Relaxed structures: P-6m2 InSe(0001) on R-3m BaSiF6(11-20)

6 cells of InSe(0001) on 3 of BaSiF6(11-20), with [10-10] along [0001]; the film is strained by +2.3% and −0.5% in the plane and −0.5% along its normal. The learned potential PET-MAD placed the film on the substrate, for up to three pairs of terminations. DFT then relaxed up to 6 Å on each side of the interface, with the rest of the substrate held and the rest of the film rigid, and the same atoms of each slab alone.

The interface (18 Ba, 108 F, 48 In, 48 Se and 18 Si atoms), relaxed in r2SCAN+rVV10:
240
Lattice="3.3983 6.0493 0 -10.7686 6.0493 0 0 0 67.2" pbc="T T F"
F -9.46 5.421 6.831
F -4.737 5.421 6.831
F -0.015 5.421 6.831
F -7.36 6.674 6.827
F -2.638 6.674 6.827
F 2.085 6.674 6.827
F -7.617 4.521 7.984
F -2.895 4.521 7.984
F 1.827 4.521 7.984
Si -8.406 6.047 7.959
Si -3.684 6.047 7.959
Si 1.039 6.047 7.959
F -9.195 7.573 7.987
F -4.472 7.573 7.987
F 0.25 7.573 7.987
Ba -5.382 3.023 8.108
Ba -0.66 3.023 8.108
Ba -6.706 9.073 8.108
F -9.451 5.48 9.199
F -4.729 5.48 9.199
F -0.006 5.48 9.199
F -7.353 6.616 9.193
F -2.631 6.616 9.193
F 2.092 6.616 9.193
F -4.106 2.49 10.454
F 0.616 2.49 10.454
F -1.941 3.558 10.454
F -5.43 8.54 10.454
F -7.987 9.608 10.454
F -3.265 9.608 10.454
Ba 0.001 -0.001 11.594
F -2.32 1.486 11.639
Si -3.023 3.024 11.65
Si 1.7 3.024 11.65
F -3.724 4.563 11.638
F 0.998 4.563 11.638
Ba -6.045 6.048 11.594
Ba -1.323 6.049 11.594
F -8.366 7.536 11.639
F -3.644 7.536 11.639
Si -4.347 9.074 11.65
F -5.048 10.612 11.638
F -4.11 2.489 12.828
F 0.612 2.489 12.828
F -1.936 3.56 12.828
F -5.434 8.538 12.828
F -7.982 9.61 12.828
F -3.26 9.61 12.828
F -9.495 5.514 14.019
F -4.772 5.514 14.019
F -0.05 5.514 14.019
F -7.32 6.585 14.019
F -2.598 6.585 14.019
F 2.124 6.585 14.019
Ba -5.384 3.025 15.206
Ba -0.662 3.025 15.206
F -7.701 4.506 15.206
F -2.979 4.506 15.206
F 1.743 4.506 15.206
Si -8.407 6.049 15.206
Si -3.685 6.049 15.206
Si 1.037 6.049 15.206
F -9.113 7.592 15.206
F -4.391 7.592 15.206
F 0.331 7.592 15.206
Ba -6.708 9.074 15.206
F -9.495 5.514 16.394
F -4.772 5.514 16.394
F -0.05 5.514 16.394
F -7.32 6.585 16.394
F -2.598 6.585 16.394
F 2.124 6.585 16.394
F -4.11 2.489 17.584
F 0.612 2.489 17.584
F -1.936 3.56 17.584
F -5.434 8.538 17.584
F -7.982 9.61 17.584
F -3.26 9.61 17.584
Ba 0 0 18.772
F -2.317 1.482 18.772
Si -3.023 3.025 18.772
Si 1.699 3.025 18.772
F -3.729 4.568 18.772
F 0.993 4.568 18.772
Ba -6.046 6.049 18.772
Ba -1.324 6.049 18.772
F -8.363 7.531 18.772
F -3.641 7.531 18.772
Si -4.347 9.074 18.772
F -5.053 10.617 18.772
F -4.11 2.489 19.959
F 0.612 2.489 19.959
F -1.936 3.56 19.959
F -5.434 8.538 19.959
F -7.982 9.61 19.959
F -3.26 9.61 19.959
F -9.495 5.514 21.15
F -4.772 5.514 21.15
F -0.05 5.514 21.15
F -7.32 6.585 21.15
F -2.598 6.585 21.15
F 2.124 6.585 21.15
F -7.702 4.512 22.332
F -2.985 4.506 22.331
F 1.743 4.511 22.332
Si -8.411 6.049 22.327
Si -3.683 6.048 22.327
Si 1.039 6.049 22.327
F -9.11 7.59 22.331
F -4.384 7.587 22.327
F 0.338 7.587 22.335
Ba -0.659 3.028 22.367
Ba -6.709 9.073 22.365
Ba -1.984 9.072 22.359
F -9.492 5.517 23.527
F -4.77 5.514 23.518
F -0.043 5.521 23.523
F -7.331 6.582 23.525
F -2.596 6.581 23.518
F 2.119 6.584 23.524
F -1.982 3.618 24.697
F -5.394 8.474 24.683
F -3.296 9.616 24.746
F -4.087 2.484 24.766
F 0.635 2.481 24.767
F -7.993 9.617 24.772
Ba 0.001 0.002 25.876
F -2.214 1.549 25.943
F -3.799 4.588 25.922
Ba -6.073 6 25.858
Ba -1.302 6.093 25.864
F -3.574 7.506 25.913
Si -4.373 9.02 25.933
F -5.157 10.546 25.932
Si 1.7 3.028 25.994
Si -3.003 3.073 25.953
F 0.948 4.575 25.974
F -8.318 7.526 25.974
F -1.918 3.734 27.034
F -5.467 8.37 27.01
F 0.623 2.444 27.125
F -4.024 2.471 27.125
F -3.351 9.609 27.108
F -8.004 9.667 27.136
Se -5.585 5.002 29.826
Se 1.478 5.008 29.833
Se -9.174 6.975 29.84
Se -2.108 6.974 29.812
Se -1.977 2.937 29.9
Se -5.686 9.038 29.909
In -0.747 0.948 31.123
In -4.35 2.972 31.053
In -7.923 5.015 31.115
In -0.861 5.002 31.102
In -4.447 7.021 31.098
In -8.056 9.047 31.069
In -0.751 0.961 33.897
In -4.355 2.982 33.862
In -7.93 5.003 33.892
In -0.85 5.003 33.887
In -4.438 7.013 33.884
In -8.04 9.032 33.868
Se -1.996 2.961 35.124
Se -5.586 4.977 35.124
Se 1.498 4.977 35.124
Se -9.175 6.994 35.124
Se -2.092 6.994 35.124
Se -5.682 9.01 35.124
Se -0.76 0.96 38.245
Se -4.35 2.977 38.245
Se -7.939 4.993 38.245
Se -0.856 4.993 38.245
Se -4.445 7.01 38.245
Se -8.035 9.026 38.245
In 0.382 2.995 39.493
In -3.207 5.012 39.493
In -6.797 7.028 39.493
In 0.287 7.028 39.493
In -3.303 9.045 39.493
In -6.892 11.061 39.493
In 0.382 2.991 42.283
In -3.208 5.008 42.283
In -6.797 7.024 42.283
In 0.286 7.024 42.283
In -3.304 9.04 42.283
In -6.893 11.057 42.283
Se -0.762 0.957 43.531
Se -4.351 2.974 43.531
Se -7.941 4.99 43.531
Se -0.857 4.99 43.531
Se -4.447 7.007 43.531
Se -8.037 9.023 43.531
Se -1.995 2.963 46.652
Se -5.584 4.98 46.652
Se 1.499 4.98 46.652
Se -9.174 6.996 46.652
Se -2.09 6.996 46.652
Se -5.68 9.013 46.652
In -0.756 0.967 47.9
In -4.345 2.983 47.9
In -7.935 5 47.9
In -0.851 5 47.9
In -4.441 7.016 47.9
In -8.03 9.033 47.9
In -0.757 0.963 50.69
In -4.346 2.98 50.69
In -7.936 4.996 50.69
In -0.852 4.996 50.69
In -4.442 7.013 50.69
In -8.031 9.029 50.69
Se -1.996 2.961 51.937
Se -5.586 4.977 51.937
Se 1.498 4.977 51.937
Se -9.175 6.994 51.937
Se -2.092 6.994 51.937
Se -5.682 9.01 51.937
Se -0.76 0.96 55.057
Se -4.35 2.977 55.057
Se -7.939 4.993 55.057
Se -0.856 4.993 55.057
Se -4.445 7.01 55.057
Se -8.035 9.026 55.057
In 0.382 2.995 56.306
In -3.207 5.012 56.306
In -6.797 7.028 56.306
In 0.287 7.028 56.306
In -3.303 9.045 56.306
In -6.892 11.061 56.306
In 0.385 2.993 59.096
In -3.204 5.01 59.096
In -6.794 7.026 59.096
In 0.289 7.026 59.096
In -3.3 9.043 59.096
In -6.89 11.059 59.096
Se -0.759 0.959 60.346
Se -4.348 2.976 60.346
Se -7.938 4.992 60.346
Se -0.854 4.992 60.346
Se -4.444 7.009 60.346
Se -8.033 9.025 60.346

The strained slab of P-6m2 InSe(0001) alone (48 In and 48 Se atoms), relaxed in r2SCAN+rVV10:
96
Lattice="3.3983 6.0493 0 -10.7686 6.0493 0 0 0 44.8" pbc="T T F"
Se -2.002 2.959 7.144
Se -5.592 4.976 7.143
Se 1.492 4.975 7.144
Se -9.18 6.991 7.144
Se -2.096 6.994 7.142
Se -5.689 9.009 7.143
In -0.762 0.962 8.392
In -4.352 2.981 8.393
In -7.942 4.993 8.393
In -0.858 4.995 8.393
In -4.448 7.012 8.393
In -8.036 9.027 8.393
In -0.762 0.968 11.189
In -4.352 2.984 11.19
In -7.941 5.001 11.19
In -0.858 5.001 11.19
In -4.447 7.017 11.189
In -8.037 9.033 11.189
Se -2.002 2.964 12.436
Se -5.592 4.98 12.436
Se 1.492 4.98 12.436
Se -9.181 6.997 12.436
Se -2.098 6.997 12.436
Se -5.687 9.013 12.436
Se -0.766 0.963 15.556
Se -4.356 2.98 15.556
Se -7.945 4.996 15.556
Se -0.862 4.996 15.556
Se -4.451 7.012 15.556
Se -8.041 9.029 15.556
In 0.377 2.998 16.805
In -3.213 5.015 16.805
In -6.802 7.031 16.805
In 0.281 7.031 16.805
In -3.309 9.048 16.805
In -6.898 11.064 16.805
In 0.376 2.994 19.595
In -3.214 5.01 19.595
In -6.803 7.027 19.595
In 0.28 7.027 19.595
In -3.309 9.043 19.595
In -6.899 11.06 19.595
Se -0.768 0.96 20.843
Se -4.357 2.977 20.843
Se -7.947 4.993 20.843
Se -0.863 4.993 20.843
Se -4.453 7.01 20.843
Se -8.042 9.026 20.843
Se -2 2.966 23.963
Se -5.59 4.983 23.963
Se 1.494 4.982 23.963
Se -9.18 6.999 23.963
Se -2.096 6.999 23.963
Se -5.686 9.015 23.963
In -0.761 0.97 25.211
In -4.351 2.986 25.211
In -7.941 5.003 25.211
In -0.857 5.003 25.211
In -4.447 7.019 25.211
In -8.036 9.036 25.211
In -0.762 0.966 28.001
In -4.352 2.983 28.001
In -7.941 4.999 28.001
In -0.858 4.999 28.001
In -4.448 7.015 28.001
In -8.037 9.032 28.001
Se -2.002 2.964 29.248
Se -5.592 4.98 29.248
Se 1.492 4.98 29.248
Se -9.181 6.997 29.248
Se -2.098 6.997 29.248
Se -5.687 9.013 29.248
Se -0.766 0.963 32.368
Se -4.356 2.98 32.368
Se -7.945 4.996 32.368
Se -0.862 4.996 32.368
Se -4.451 7.012 32.368
Se -8.041 9.029 32.368
In 0.377 2.998 33.617
In -3.213 5.015 33.617
In -6.802 7.031 33.617
In 0.281 7.031 33.617
In -3.309 9.048 33.617
In -6.898 11.064 33.617
In 0.379 2.996 36.408
In -3.21 5.013 36.408
In -6.8 7.029 36.408
In 0.284 7.029 36.408
In -3.306 9.046 36.408
In -6.895 11.062 36.408
Se -0.764 0.962 37.658
Se -4.354 2.979 37.658
Se -7.944 4.995 37.658
Se -0.86 4.995 37.658
Se -4.45 7.011 37.658
Se -8.039 9.028 37.658
